Relaxed structures from a DFT study of Ti substituting for Al at the Σ5 (310)[001] symmetric tilt grain boundary in L12 Al3Sc

They can include metastable forms and reference structures, such as a clean host or a free molecule. Learned potentials proposed many of the starting structures, and made any amorphous part.

A bicrystal and its third vector (Al131Sc44Ti, net moment 0.9 μB), relaxed in r2SCAN:
176
Lattice="8.1732 0 0 4.0866 12.923 0.0048 0.0001 0.0108 29.1465" pbc="T T T"
Al 3.064 8.682 0.648
Al 7.151 8.682 0.648
Al 3.065 2.185 0.864
Al 7.151 2.185 0.864
Al 1.021 0.282 1.241
Al 5.108 0.283 1.246
Al 5.108 6.672 1.206
Al 9.194 6.67 1.208
Al 3.064 4.717 1.86
Al 7.152 4.717 1.859
Sc 7.151 11.267 1.945
Sc 11.238 11.267 1.945
Al 5.108 9.312 2.426
Al 9.194 9.311 2.429
Al 1.021 2.927 2.502
Al 5.108 2.924 2.504
Sc 3.065 7.357 3.213
Sc 7.151 7.357 3.213
Al 3.067 0.921 3.254
Al 7.148 0.921 3.254
Al 9.194 11.91 3.849
Al 5.108 5.432 3.853
Al 9.194 5.434 3.854
Al 5.108 11.909 3.851
Sc 3.064 3.521 4.535
Sc 7.151 3.521 4.535
Al 7.15 9.95 4.487
Al 11.239 9.95 4.487
Al 5.108 8.017 5.145
Al 9.194 8.017 5.143
Al 1.021 1.566 5.151
Al 5.108 1.567 5.154
Al 3.064 6.083 5.81
Al 7.151 6.083 5.81
Sc 7.151 12.546 5.787
Sc 11.238 12.546 5.787
Al 5.108 10.6 6.432
Al 9.194 10.597 6.431
Al 5.108 4.152 6.469
Al 9.194 4.154 6.469
Al 3.063 2.206 7.107
Al 7.152 2.206 7.107
Sc 3.067 8.658 7.102
Sc 7.149 8.658 7.102
Al 1.021 0.27 7.732
Al 5.108 0.271 7.733
Al 5.108 6.723 7.74
Al 9.194 6.724 7.739
Sc 3.065 4.786 8.418
Sc 7.151 4.786 8.418
Al 7.155 11.247 8.37
Al 11.234 11.247 8.37
Al 5.108 9.296 9.037
Al 9.194 9.291 9.032
Al 1.021 2.846 9.065
Al 5.108 2.845 9.063
Sc 3.071 0.897 9.669
Sc 7.144 0.897 9.669
Al 3.062 7.358 9.736
Al 7.153 7.358 9.736
Al 5.108 11.904 10.297
Al 9.194 11.891 10.339
Al 5.108 5.468 10.359
Al 9.194 5.472 10.358
Sc 7.152 9.952 10.901
Sc 11.237 9.952 10.901
Al 3.066 3.438 11.015
Al 7.15 3.438 11.015
Al 1.021 1.515 11.645
Al 5.108 1.501 11.675
Al 9.194 8.062 11.742
Al 5.108 8.063 11.759
Al 7.144 12.471 12.325
Al 11.245 12.471 12.326
Sc 3.061 6.031 12.366
Sc 7.154 6.031 12.366
Al 5.108 4.043 12.686
Al 9.194 4.045 12.687
Al 9.194 10.628 12.848
Al 5.108 10.668 12.784
Sc 3.062 2.242 13.794
Sc 7.153 2.242 13.794
Al 1.021 0.195 14.036
Al 5.108 0.154 14.066
Sc 3.068 8.937 14.146
Sc 7.147 8.937 14.146
Al 5.108 6.799 14.19
Al 9.194 6.796 14.207
Al 5.108 4.237 15.225
Al 9.194 4.224 15.226
Al 5.108 10.762 15.45
Ti 9.195 10.779 15.546
Al 3.073 6.245 15.778
Al 7.143 6.245 15.778
Al 7.161 12.631 15.827
Al 11.228 12.631 15.827
Al 5.108 8.21 16.441
Al 9.194 8.238 16.442
Sc 1.021 1.647 16.516
Sc 5.108 1.653 16.521
Al 3.059 3.617 17.005
Al 7.157 3.618 17.005
Al 7.147 10.033 17.109
Al 11.242 10.033 17.109
Sc 5.108 5.557 17.795
Sc 9.194 5.602 17.77
Al 5.108 12.027 17.853
Al 9.194 12.025 17.861
Al 3.057 1.038 18.438
Al 7.159 1.038 18.438
Al 3.07 7.514 18.418
Al 7.146 7.514 18.418
Al 1.021 2.997 19.052
Al 5.108 2.99 19.066
Sc 5.108 9.429 19.101
Sc 9.194 9.43 19.096
Al 3.059 4.931 19.715
Al 7.156 4.931 19.715
Al 7.142 11.381 19.748
Al 11.247 11.381 19.748
Sc 1.021 0.413 20.393
Sc 5.108 0.399 20.369
Al 5.108 6.869 20.381
Al 9.194 6.865 20.386
Al 3.066 2.35 21.009
Al 7.15 2.35 21.009
Al 3.066 8.79 21.044
Al 7.15 8.79 21.043
Sc 5.108 4.296 21.675
Sc 9.194 4.287 21.679
Al 5.108 10.736 21.686
Al 9.194 10.737 21.688
Al 3.063 6.226 22.317
Al 7.152 6.226 22.317
Al 7.151 12.678 22.313
Al 11.237 12.678 22.313
Al 1.021 1.705 22.949
Al 5.108 1.704 22.947
Sc 5.108 8.156 22.998
Sc 9.194 8.159 22.997
Al 3.065 3.657 23.618
Al 7.15 3.657 23.618
Al 7.151 10.098 23.643
Al 11.238 10.098 23.643
Sc 5.108 12.054 24.246
Al 5.108 5.588 24.312
Al 9.194 5.588 24.317
Sc 9.194 12.053 24.252
Al 3.065 1.05 24.878
Al 7.15 1.05 24.878
Al 3.064 7.48 24.936
Al 7.151 7.48 24.936
Sc 1.021 2.991 25.484
Sc 5.108 2.994 25.486
Al 5.108 9.507 25.586
Al 9.194 9.508 25.588
Al 7.151 11.427 26.223
Al 11.238 11.427 26.223
Al 3.064 4.885 26.338
Al 7.151 4.885 26.338
Al 1.021 0.469 26.892
Al 5.108 0.47 26.893
Sc 5.108 6.922 26.937
Sc 9.194 6.924 26.937
Al 3.065 8.91 27.26
Al 7.15 8.91 27.26
Al 3.065 2.283 27.363
Al 7.151 2.283 27.363
Sc 5.108 10.719 28.37
Sc 9.194 10.719 28.37
Al 7.152 12.763 28.601
Al 11.237 12.763 28.601
Sc 5.108 4.014 28.717
Sc 9.195 4.011 28.721
Al 3.064 6.146 28.765
Al 7.152 6.146 28.765

A bicrystal and its third vector (Al65Sc22Ti, net moment 0.9 μB), relaxed in r2SCAN:
88
Lattice="4.0866 0 0 0 12.923 0.0043 0 0.0098 29.1752" pbc="T T T"
Al 3.065 8.683 0.651
Al 3.065 2.182 0.869
Al 1.022 0.282 1.245
Al 1.022 6.674 1.208
Al 3.065 4.718 1.863
Sc 3.065 11.27 1.948
Al 1.022 9.313 2.43
Al 1.022 2.929 2.507
Sc 3.065 7.358 3.217
Al 3.065 0.923 3.261
Al 1.022 5.435 3.857
Al 1.022 11.912 3.856
Sc 3.065 3.523 4.539
Al 3.065 9.952 4.492
Al 1.022 8.019 5.147
Al 1.022 1.568 5.161
Al 3.065 6.084 5.815
Sc 3.065 12.546 5.796
Al 1.022 10.601 6.437
Al 1.022 4.152 6.476
Al 3.065 2.208 7.114
Sc 3.065 8.661 7.105
Al 1.022 0.274 7.742
Al 1.022 6.724 7.746
Sc 3.065 4.785 8.425
Al 3.065 11.251 8.381
Al 1.022 9.294 9.038
Al 1.022 2.847 9.072
Sc 3.065 0.905 9.672
Al 3.065 7.359 9.74
Al 1.022 11.903 10.349
Al 1.022 5.475 10.368
Sc 3.065 9.949 10.904
Al 3.065 3.44 11.029
Al 1.022 1.498 11.682
Al 1.022 8.065 11.75
Al 3.065 12.47 12.338
Sc 3.065 6.041 12.379
Al 1.022 4.052 12.7
Al 1.022 10.64 12.86
Sc 3.065 2.254 13.806
Al 1.021 0.159 14.086
Al 1.022 6.79 14.223
Sc 3.065 8.941 14.159
Al 1.022 4.206 15.244
Ti 1.021 10.774 15.579
Al 3.065 6.217 15.79
Al 3.065 12.613 15.842
Sc 1.022 1.628 16.538
Al 1.021 8.228 16.472
Al 3.065 3.61 17.026
Al 3.065 10.04 17.159
Sc 1.022 5.582 17.792
Al 1.021 12.03 17.899
Al 3.065 7.514 18.444
Al 3.065 1.043 18.471
Al 1.022 2.996 19.076
Sc 1.021 9.436 19.119
Al 3.065 4.936 19.73
Al 3.065 11.386 19.793
Sc 1.021 0.412 20.42
Al 1.022 6.87 20.405
Al 3.065 2.354 21.034
Al 3.065 8.79 21.072
Sc 1.022 4.295 21.698
Al 1.021 10.735 21.719
Al 3.065 6.226 22.343
Al 3.065 12.68 22.345
Al 1.021 1.707 22.977
Sc 1.022 8.156 23.027
Al 3.065 3.66 23.645
Al 3.065 10.095 23.674
Al 1.022 5.589 24.341
Sc 1.022 12.053 24.28
Al 3.065 1.05 24.911
Al 3.065 7.479 24.966
Sc 1.022 2.994 25.518
Al 1.022 9.505 25.618
Al 3.065 11.424 26.255
Al 3.065 4.884 26.368
Al 1.022 0.469 26.926
Sc 1.022 6.919 26.967
Al 3.065 8.907 27.291
Al 3.065 2.281 27.395
Sc 1.022 10.717 28.403
Al 3.065 12.759 28.633
Sc 1.022 4.01 28.752
Al 3.065 6.143 28.795
